Orthorhombic Sr3PSb from first principles

This crystal was derived from Sr3AsSb (Pmmn; itself a constructed crystal) by replacing As by P.

r2SCAN: meta-GGA DFT (VASP), gave the structure
HSE06: hybrid DFT (VASP), relaxed for itself
PBEsol: plane-wave DFT (VASP), relaxed for itself

Computing times, on virtual CPUs of a shared Intel Xeon server
Method | k-points | One run
r2SCAN (VASP) | 5×3×3 | not given
PBEsol (VASP) | 5×3×3 | not given
r2SCAN+D3(BJ) (GPAW) | 5×3×3 | 4.9 min on 6 CPUs
HLE17 (VASP) | 5×3×3 | not given
DD-RSH-CAM (VASP) | 3×2×2 | not given
HSE06 (VASP) | 3×2×2 | not given
One run is the wall time to compute the 10-atom cell from scratch, at fixed geometry with those k-points, plus any analysis of its bands, orbitals and charges, which differs between methods. One run of DD-RSH-CAM (VASP) leaves out the run for its permittivity. Semilocal runs correct the energies, forces and stresses of HSE06 (VASP) for a coarse k-mesh, and a single run's time leaves them out.

Spin-orbit coupling is left out of the properties listed below, though the crystal holds Sb. The formation energy's elemental references include orthorhombic P. The HSE06 k-mesh is coarse, which can put its gap about 0.05 eV off.

The crystal is orthorhombic, Pmmn (No. 59, origin choice 1), with a = 4.736 Å, b = 7.544 Å, c = 9.661 Å. Its sites are P 2a (0, 0, 0.394); Sr 2a (0, 0, 0.073), 4e (0, 0.238, 0.657); Sb 2b (0, 1/2, 0.152).

Property | Method and value
Band gap (eV) | r2SCAN gives 1.14, HSE06 gives 1.39, PBEsol gives 0.74
Formation energy (eV/atom) | r2SCAN gives −1.264, HSE06 gives −1.171, PBEsol gives −1.062
Volume per atom (Å³) | r2SCAN gives 34.51, HSE06 gives 34.37, PBEsol gives 33.27
Bulk modulus (GPa) | r2SCAN gives 37, PBEsol gives 37
Harmonic-mean electron mass (m_e) | r2SCAN gives 0.504, HSE06 gives 0.488, PBEsol gives 0.428
Harmonic-mean hole mass (m_e) | r2SCAN gives 0.79, HSE06 gives 0.80, PBEsol gives 0.69

In r2SCAN the gap is indirect; the valence edge is mainly Sb p and P p; the conduction edge is mainly Sr d. HLE17 in the program VASP disagrees on the harmonic-mean electron mass, giving 0.641 m_e.

At 0 K, PBEsol finds no imaginary vibration at the zone centre.